Relaxed crystal structures

RbK3Cl4 (Im-3m), relaxed in r2SCAN+rVV10:
{"group": "Im-3m", "cell": {"a": 7.554}, "sites": [["Rb", "2a", 0, 0, 0], ["K", "6b", 0, 0.5, 0.5], ["Cl", "8c", 0.25, 0.25, 0.25]]}

K2TlCl3 (Cmmm), relaxed in r2SCAN+rVV10:
{"group": "Cmmm", "cell": {"a": 5.309, "b": 15.917, "c": 7.522}, "sites": [["K", "2a", 0, 0, 0], ["K", "4i", 0, 0.3336, 0], ["K", "2d", 0, 0, 0.5], ["Tl", "4j", 0, 0.3313, 0.5], ["Cl", "4l", 0, 0.5, 0.2474], ["Cl", "8n", 0, 0.1651, 0.2439]]}

K2InCl3 (Cmmm), relaxed in r2SCAN+rVV10:
{"group": "Cmmm", "cell": {"a": 5.295, "b": 15.879, "c": 7.529}, "sites": [["K", "2a", 0, 0, 0], ["K", "4i", 0, 0.334, 0], ["K", "2d", 0, 0, 0.5], ["In", "4j", 0, 0.3289, 0.5], ["Cl", "4l", 0, 0.5, 0.248], ["Cl", "8n", 0, 0.1654, 0.2438]]}

KNaCl2 (I41/amd), relaxed in r2SCAN+rVV10:
{"group": "I4_1/amd", "origin": 1, "cell": {"a": 5.988, "c": 11.707}, "sites": [["K", "4a", 0, 0, 0], ["Na", "4b", 0, 0, 0.5], ["Cl", "8e", 0, 0, 0.2655]]}

RbK3Cl4 (Im-3m), relaxed in PBE0:
{"group": "Im-3m", "cell": {"a": 7.698}, "sites": [["Rb", "2a", 0, 0, 0], ["K", "6b", 0, 0.5, 0.5], ["Cl", "8c", 0.25, 0.25, 0.25]]}

K2TlCl3 (Cmmm), relaxed in PBE0:
{"group": "Cmmm", "cell": {"a": 5.417, "b": 16.236, "c": 7.676}, "sites": [["K", "2a", 0, 0, 0], ["K", "4i", 0, 0.3337, 0], ["K", "2d", 0, 0, 0.5], ["Tl", "4j", 0, 0.3318, 0.5], ["Cl", "4l", 0, 0.5, 0.2479], ["Cl", "8n", 0, 0.1653, 0.2448]]}

K2TlCl3 (Immm), relaxed in r2SCAN+rVV10:
{"group": "Immm", "cell": {"a": 4.422, "b": 13.383, "c": 6.277}, "sites": [["Tl", "2a", 0, 0, 0], ["K", "4g", 0, 0.3352, 0], ["Cl", "2c", 0, 0, 0.5], ["Cl", "4h", 0, 0.3275, 0.5]]}

K2TlCl3 (Cmcm), relaxed in r2SCAN+rVV10:
{"group": "Cmcm", "cell": {"a": 4.327, "b": 36.956, "c": 4.523}, "sites": [["Cl", "4c", 0, 0.0429, 0.25], ["K", "4c", 0, 0.1242, 0.25], ["Cl", "4c", 0, 0.2082, 0.25], ["K", "4c", 0, 0.2924, 0.25], ["Cl", "4c", 0, 0.3773, 0.25], ["Tl", "4c", 0, 0.4624, 0.25]]}
